Relaxed surfaces of Ti2VO5 (Cc)

Miller indices refer to the conventional cell with roughly a = 10.1 Å, b = 5.1 Å, c = 7.0 Å, beta = 110.3°. A slab's termination, or an adsorbate's site, needn't be the most stable one. Unless it was free, the lattice is the bulk crystal's, which may come from another functional.

A (010) slab (30 O, 12 Ti and 6 V atoms, net moment 2 μB), relaxed in r2SCAN+U:
48
Lattice="7.1415 0 0 -3.4096 9.4403 0 0 0 21.6466" pbc="T T F"
O -1.109 5.297 7.449
O 1.77 9.258 7.501
O 3.196 1.853 7.612
O 1.145 3.895 7.595
O 4.184 7.73 7.574
Ti 3.429 9.247 8.236
V 0.74 5.859 8.31
V 4.496 6.021 8.286
Ti 3.566 0.193 8.412
Ti 2.787 3.422 8.422
Ti -0.606 3.599 8.372
O -0.439 1.777 8.689
O 2.67 5.443 8.962
O 4.721 3.946 9.105
O 0.483 7.726 9.195
O 1.758 0.032 9.299
O 0.009 4.655 9.858
O 4.264 0.815 9.959
O 2.982 8.65 9.964
O 2.205 2.996 10.08
O -2.073 6.473 10.109
V 6.077 1.188 10.714
Ti 1.848 4.768 10.834
Ti 1.248 8.19 10.804
Ti -2.317 8.271 10.828
Ti -1.699 4.838 10.886
V 2.534 1.219 10.958
O 5.832 2.987 11.591
O 1.494 6.54 11.585
O 0.708 0.828 11.689
O -0.481 8.675 11.666
O 3.666 4.688 11.814
O 5.304 0.015 12.345
O -0.895 5.47 12.545
O 4.068 7.765 12.555
O 1.141 3.956 12.761
O 3.229 1.863 12.901
Ti 0.134 0.145 13.263
Ti -0.742 3.348 13.259
Ti 3.052 3.641 13.304
V 4.356 5.921 13.349
V 0.959 6.033 13.426
Ti 0.05 9.298 13.359
O -0.464 1.777 14.066
O 4.785 3.962 14.094
O 0.617 7.738 14.103
O -1.65 9.411 14.108
O 2.547 5.433 14.202

A (010) slab with CO added as an adsorbate (1 C, 31 O, 12 Ti and 6 V atoms), relaxed in r2SCAN+U with the first 16 atoms held:
50
Lattice="7.1415 0 0 -3.4096 9.4403 0 0 0 21.6466" pbc="T T F"
O -1.054 5.374 6.182
O 1.18 3.924 6.297
O 4.196 7.765 6.304
O 1.813 9.291 6.287
O 3.16 1.812 6.356
V 0.791 5.901 7.026
V 4.515 6.034 6.98
Ti 3.479 9.279 6.994
Ti -0.556 3.641 7.103
Ti 3.585 0.191 7.173
Ti 2.809 3.417 7.151
O -0.39 1.811 7.46
O 4.71 3.946 7.699
O 2.692 5.455 7.705
O 0.53 7.737 7.947
O 1.761 0.005 8.068
O 0.061 4.694 8.558
O 4.262 0.821 8.721
O 3.037 8.644 8.741
O 2.23 3.002 8.812
O -2.086 6.553 8.802
V 6.085 1.194 9.435
Ti -1.699 4.757 9.569
Ti 1.859 4.792 9.576
Ti -2.301 8.195 9.552
Ti 1.262 8.167 9.59
V 2.521 1.214 9.708
O 5.813 2.974 10.333
O 0.696 0.828 10.417
O 1.494 6.545 10.379
O -0.531 8.658 10.399
O 3.653 4.674 10.56
O 5.334 0.005 11.075
O 4.103 7.751 11.191
O -0.888 5.47 11.352
O 1.134 3.949 11.474
O 3.195 1.82 11.689
Ti 0.014 0.184 11.958
Ti -0.749 3.398 11.989
Ti 3.037 3.657 12.038
V 4.371 5.923 12.071
Ti -0.091 9.293 12.144
V 0.846 5.965 12.271
O -0.424 1.803 12.795
O 4.772 3.952 12.836
O 0.627 7.764 12.806
O 2.569 5.402 12.911
O -1.754 9.297 12.855
C 0.205 5.407 14.175
O -0.003 5.207 15.269

A (010) slab with CO added as an adsorbate (1 C, 31 O, 12 Ti and 6 V atoms), relaxed in r2SCAN+U with the first 16 atoms held:
50
Lattice="7.1415 0 0 -3.4096 9.4403 0 0 0 21.6466" pbc="T T F"
O -1.054 5.374 6.182
O 1.18 3.924 6.297
O 4.196 7.765 6.304
O 1.813 9.291 6.287
O 3.16 1.812 6.356
V 0.791 5.901 7.026
V 4.515 6.034 6.98
Ti 3.479 9.279 6.994
Ti -0.556 3.641 7.103
Ti 3.585 0.191 7.173
Ti 2.809 3.417 7.151
O -0.39 1.811 7.46
O 4.71 3.946 7.699
O 2.692 5.455 7.705
O 0.53 7.737 7.947
O 1.761 0.005 8.068
O 0.057 4.688 8.567
O 4.273 0.815 8.724
O 3.045 8.654 8.747
O 2.222 2.985 8.802
O -2.089 6.562 8.81
V 6.09 1.204 9.45
Ti 1.872 4.763 9.575
Ti 5.418 4.768 9.585
Ti -2.304 8.197 9.576
Ti 1.27 8.193 9.567
V 2.521 1.205 9.691
O 5.818 2.986 10.348
O 1.489 6.556 10.331
O 0.704 0.835 10.423
O -0.519 8.654 10.399
O 3.633 4.69 10.585
O 5.341 0.01 11.098
O 4.129 7.764 11.228
O -0.886 5.466 11.428
O 1.148 3.966 11.472
O 3.244 1.833 11.61
Ti 0.064 0.217 11.992
Ti -0.757 3.438 11.994
Ti 3.006 3.613 12.094
V 4.355 5.905 12.101
Ti -0.025 9.296 12.119
V 0.956 6.053 12.165
O -0.391 1.844 12.813
O 4.749 3.951 12.862
O 0.628 7.782 12.852
O -1.704 9.388 12.858
O 2.535 5.465 12.953
C 2.233 2.836 14.177
O 1.943 2.556 15.225

A (010) slab with CO added as an adsorbate (1 C, 31 O, 12 Ti and 6 V atoms), relaxed in r2SCAN+U with the first 16 atoms held:
50
Lattice="7.1415 0 0 -3.4096 9.4403 0 0 0 21.6466" pbc="T T F"
O -1.054 5.374 6.182
O 1.18 3.924 6.297
O 4.196 7.765 6.304
O 1.813 9.291 6.287
O 3.16 1.812 6.356
V 0.791 5.901 7.026
V 4.515 6.034 6.98
Ti 3.479 9.279 6.994
Ti -0.556 3.641 7.103
Ti 3.585 0.191 7.173
Ti 2.809 3.417 7.151
O -0.39 1.811 7.46
O 4.71 3.946 7.699
O 2.692 5.455 7.705
O 0.53 7.737 7.947
O 1.761 0.005 8.068
O 0.061 4.684 8.56
O 4.265 0.815 8.728
O 3.041 8.655 8.749
O 2.23 2.991 8.805
O -2.086 6.556 8.817
V 6.085 1.199 9.444
Ti -1.713 4.768 9.571
Ti 1.858 4.776 9.561
Ti -2.292 8.204 9.582
Ti 1.243 8.202 9.582
V 2.516 1.205 9.704
O 5.79 2.986 10.337
O 1.474 6.552 10.335
O 0.696 0.829 10.422
O -0.521 8.67 10.417
O 3.631 4.705 10.578
O 5.339 0.006 11.106
O 4.115 7.757 11.223
O 1.126 3.943 11.429
O -0.891 5.444 11.447
O 3.163 1.84 11.629
Ti 0.031 0.193 11.971
Ti -0.773 3.412 11.99
Ti 3 3.65 12.015
V 4.358 5.903 12.13
V 0.927 6.011 12.158
Ti -0.049 9.304 12.217
O -0.429 1.812 12.811
O 0.582 7.715 12.841
O 4.737 3.909 12.853
O -1.735 9.331 12.88
O 2.497 5.36 12.967
C 4.256 0.815 14.206
O 4.542 1.167 15.233

A (010) slab with CO added as an adsorbate (1 C, 31 O, 12 Ti and 6 V atoms), relaxed in r2SCAN+U with the first 16 atoms held:
50
Lattice="7.1415 0 0 -3.4096 9.4403 0 0 0 21.6466" pbc="T T F"
O -1.054 5.374 6.182
O 1.18 3.924 6.297
O 4.196 7.765 6.304
O 1.813 9.291 6.287
O 3.16 1.812 6.356
V 0.791 5.901 7.026
V 4.515 6.034 6.98
Ti 3.479 9.279 6.994
Ti -0.556 3.641 7.103
Ti 3.585 0.191 7.173
Ti 2.809 3.417 7.151
O -0.39 1.811 7.46
O 4.71 3.946 7.699
O 2.692 5.455 7.705
O 0.53 7.737 7.947
O 1.761 0.005 8.068
O 0.064 4.684 8.563
O 4.264 0.814 8.726
O 3.038 8.647 8.745
O 2.234 2.992 8.809
O -2.086 6.554 8.814
V 6.084 1.199 9.444
Ti -1.712 4.772 9.581
Ti 1.871 4.771 9.575
Ti -2.316 8.191 9.584
Ti 1.257 8.191 9.572
V 2.512 1.202 9.7
O 5.796 2.985 10.338
O 1.469 6.548 10.339
O 0.691 0.81 10.421
O -0.53 8.653 10.403
O 3.64 4.72 10.598
O 5.324 0.004 11.087
O 4.114 7.733 11.215
O 1.127 3.945 11.442
O -0.903 5.45 11.438
O 3.188 1.833 11.651
Ti 0.041 0.184 11.987
Ti -0.766 3.407 11.991
Ti 3.017 3.653 12.018
Ti -0.048 9.293 12.135
V 0.923 6.029 12.169
V 4.41 5.942 12.287
O -0.424 1.806 12.789
O 4.737 3.914 12.849
O 0.623 7.766 12.84
O -1.724 9.348 12.848
O 2.506 5.364 12.954
C -2.158 6.757 14.093
O -1.91 7.102 15.145

A (010) slab with H2O added as an adsorbate (2 H, 31 O, 12 Ti and 6 V atoms), relaxed in r2SCAN+U with the first 16 atoms held:
51
Lattice="7.1415 0 0 -3.4096 9.4403 0 0 0 21.6466" pbc="T T F"
O -1.054 5.374 6.182
O 1.18 3.924 6.297
O 4.196 7.765 6.304
O 1.813 9.291 6.287
O 3.16 1.812 6.356
V 0.791 5.901 7.026
V 4.515 6.034 6.98
Ti 3.479 9.279 6.994
Ti -0.556 3.641 7.103
Ti 3.585 0.191 7.173
Ti 2.809 3.417 7.151
O -0.39 1.811 7.46
O 4.71 3.946 7.699
O 2.692 5.455 7.705
O 0.53 7.737 7.947
O 1.761 0.005 8.068
O 0.06 4.683 8.563
O 4.267 0.812 8.728
O 3.039 8.652 8.746
O 2.228 2.985 8.803
O -2.089 6.55 8.817
V 6.089 1.207 9.442
Ti -1.717 4.767 9.585
Ti 1.86 4.764 9.574
Ti -2.315 8.189 9.584
Ti 1.26 8.189 9.567
V 2.519 1.203 9.704
O 5.795 2.988 10.348
O 1.475 6.553 10.34
O 0.701 0.819 10.424
O -0.526 8.656 10.408
O 3.623 4.689 10.585
O 5.34 0.02 11.092
O 4.108 7.742 11.214
O 1.131 3.95 11.441
O -0.892 5.447 11.456
O 3.176 1.811 11.68
Ti 0.015 0.202 11.97
Ti -0.774 3.423 12.005
Ti 3.005 3.656 12.041
Ti -0.056 9.301 12.136
V 4.364 5.902 12.197
V 0.931 6.035 12.173
O -0.393 1.813 12.8
O 0.65 7.796 12.842
O 4.742 3.894 12.863
O -1.736 9.285 12.903
O 2.489 5.356 12.995
H -1.88 7.822 13.711
O -2.078 6.874 13.945
H 4.44 6.867 14.677

A (010) slab with H2O added as an adsorbate (2 H, 31 O, 12 Ti and 6 V atoms), relaxed in r2SCAN+U with the first 16 atoms held:
51
Lattice="7.1415 0 0 -3.4096 9.4403 0 0 0 21.6466" pbc="T T F"
O -1.054 5.374 6.182
O 1.18 3.924 6.297
O 4.196 7.765 6.304
O 1.813 9.291 6.287
O 3.16 1.812 6.356
V 0.791 5.901 7.026
V 4.515 6.034 6.98
Ti 3.479 9.279 6.994
Ti -0.556 3.641 7.103
Ti 3.585 0.191 7.173
Ti 2.809 3.417 7.151
O -0.39 1.811 7.46
O 4.71 3.946 7.699
O 2.692 5.455 7.705
O 0.53 7.737 7.947
O 1.761 0.005 8.068
O 0.059 4.685 8.561
O 4.267 0.818 8.725
O 2.228 2.995 8.804
O -2.079 6.558 8.814
O 3.047 8.657 8.75
V 6.088 1.197 9.437
Ti -1.715 4.767 9.566
Ti 1.86 4.777 9.562
Ti -2.27 8.207 9.572
Ti 1.236 8.207 9.592
V 2.518 1.209 9.699
O 5.801 2.983 10.333
O 1.473 6.549 10.335
O 0.7 0.85 10.427
O -0.518 8.684 10.43
O 3.632 4.694 10.578
O 1.934 9.436 11.094
O 4.112 7.762 11.216
O -0.893 5.437 11.424
O 1.127 3.934 11.455
O 3.163 1.847 11.607
Ti 0.035 0.169 11.947
Ti -0.761 3.419 11.977
Ti 3.017 3.642 12.029
V 4.359 5.908 12.115
V 0.928 6.01 12.161
Ti -0.052 9.329 12.268
O -0.513 1.792 12.834
O 4.752 3.92 12.846
O 0.546 7.705 12.837
O -1.754 9.351 12.887
O 2.511 5.383 12.962
H 5.23 1.33 13.56
O 4.412 0.83 13.866
H 4.692 0.208 14.545

A (010) slab with H2O added as an adsorbate (2 H, 31 O, 12 Ti and 6 V atoms), relaxed in r2SCAN+U with the first 16 atoms held:
51
Lattice="7.1415 0 0 -3.4096 9.4403 0 0 0 21.6466" pbc="T T F"
O -1.054 5.374 6.182
O 1.18 3.924 6.297
O 4.196 7.765 6.304
O 1.813 9.291 6.287
O 3.16 1.812 6.356
V 0.791 5.901 7.026
V 4.515 6.034 6.98
Ti 3.479 9.279 6.994
Ti -0.556 3.641 7.103
Ti 3.585 0.191 7.173
Ti 2.809 3.417 7.151
O -0.39 1.811 7.46
O 4.71 3.946 7.699
O 2.692 5.455 7.705
O 0.53 7.737 7.947
O 1.761 0.005 8.068
O 0.066 4.683 8.564
O 4.265 0.815 8.725
O 3.034 8.643 8.746
O 2.229 2.98 8.805
O -2.108 6.561 8.83
V 6.095 1.191 9.47
Ti -1.718 4.789 9.572
Ti 1.865 4.766 9.561
Ti -2.34 8.223 9.621
Ti 1.269 8.19 9.555
V 2.493 1.186 9.694
O 5.802 2.998 10.333
O 1.486 6.551 10.337
O -0.516 8.637 10.403
O 0.685 0.741 10.455
O 3.629 4.713 10.597
O 5.28 0.021 11.088
O 4.151 7.736 11.271
O 1.133 3.953 11.425
O -0.893 5.452 11.479
O 3.214 1.841 11.605
Ti -0.771 3.412 11.991
Ti 3.006 3.647 12.025
Ti 0.091 9.335 12.045
V 0.932 6.009 12.145
Ti 0.181 0.158 12.169
V 4.346 5.902 12.17
O -0.347 1.842 12.81
O 4.732 3.901 12.86
O 0.687 7.769 12.884
O -1.587 9.433 12.893
O 2.485 5.354 12.984
H 2.033 8.125 13.486
O 2.968 8.478 13.719
H 2.958 8.847 14.606

A (010) slab with H2O added as an adsorbate (2 H, 31 O, 12 Ti and 6 V atoms), relaxed in r2SCAN+U with the first 16 atoms held:
51
Lattice="7.1415 0 0 -3.4096 9.4403 0 0 0 21.6466" pbc="T T F"
O -1.054 5.374 6.182
O 1.18 3.924 6.297
O 4.196 7.765 6.304
O 1.813 9.291 6.287
O 3.16 1.812 6.356
V 0.791 5.901 7.026
V 4.515 6.034 6.98
Ti 3.479 9.279 6.994
Ti -0.556 3.641 7.103
Ti 3.585 0.191 7.173
Ti 2.809 3.417 7.151
O -0.39 1.811 7.46
O 4.71 3.946 7.699
O 2.692 5.455 7.705
O 0.53 7.737 7.947
O 1.761 0.005 8.068
O 0.075 4.69 8.555
O 4.27 0.823 8.722
O 2.234 3.002 8.812
O -2.11 6.53 8.817
O 3.044 8.674 8.754
V 6.072 1.246 9.483
Ti -2.298 8.17 9.543
Ti -1.676 4.679 9.587
Ti 1.868 4.8 9.565
Ti 1.273 8.185 9.574
V 2.507 1.197 9.669
O 0.694 0.867 10.432
O 1.527 6.575 10.358
O -0.529 8.645 10.39
O 5.858 3.016 10.46
O 3.641 4.695 10.574
O 5.305 0 11.12
O 4.115 7.785 11.206
O -0.91 5.51 11.273
O 1.201 4.002 11.469
O 3.213 1.818 11.581
Ti 3.035 3.564 11.945
Ti 0.058 0.201 11.97
V 4.415 5.947 12.053
Ti -0.034 9.246 12.125
Ti -0.751 3.449 12.238
V 0.75 5.95 12.169
O -1.719 9.386 12.848
O -0.483 1.786 12.854
O 4.655 3.947 12.883
O 0.525 7.72 12.853
O 2.57 5.586 12.998
O 0.036 4.703 13.655
H 2.49 5.516 13.954
H -0.614 4.983 14.305

A (010) slab (30 O, 12 Ti and 6 V atoms), relaxed in r2SCAN+U with the first 16 atoms held:
48
Lattice="7.1415 0 0 -3.4096 9.4403 0 0 0 21.6466" pbc="T T F"
O -1.054 5.374 6.182
O 1.18 3.924 6.297
O 4.196 7.765 6.304
O 1.813 9.291 6.287
O 3.16 1.812 6.356
V 0.791 5.901 7.026
V 4.515 6.034 6.98
Ti 3.479 9.279 6.994
Ti -0.556 3.641 7.103
Ti 3.585 0.191 7.173
Ti 2.809 3.417 7.151
O -0.39 1.811 7.46
O 4.71 3.946 7.699
O 2.692 5.455 7.705
O 0.53 7.737 7.947
O 1.761 0.005 8.068
O 0.063 4.683 8.561
O 4.263 0.814 8.728
O 3.037 8.651 8.742
O 2.233 2.988 8.807
O -2.089 6.548 8.816
V 6.086 1.202 9.443
Ti -1.709 4.765 9.578
Ti 1.861 4.765 9.574
Ti -2.314 8.193 9.575
Ti 1.256 8.193 9.576
V 2.515 1.203 9.71
O 5.804 2.987 10.344
O 1.482 6.549 10.336
O 0.693 0.814 10.425
O -0.534 8.651 10.41
O 3.635 4.681 10.589
O 5.333 0.004 11.085
O 4.1 7.737 11.203
O -0.879 5.457 11.444
O 1.139 3.946 11.452
O 3.181 1.812 11.693
Ti 0.013 0.19 11.979
Ti -0.759 3.415 12
Ti 3.016 3.642 12.05
V 4.364 5.901 12.123
V 0.943 6.036 12.173
Ti -0.092 9.28 12.159
O -0.409 1.812 12.797
O 4.754 3.924 12.854
O 0.627 7.765 12.85
O -1.757 9.288 12.866
O 2.519 5.375 12.967
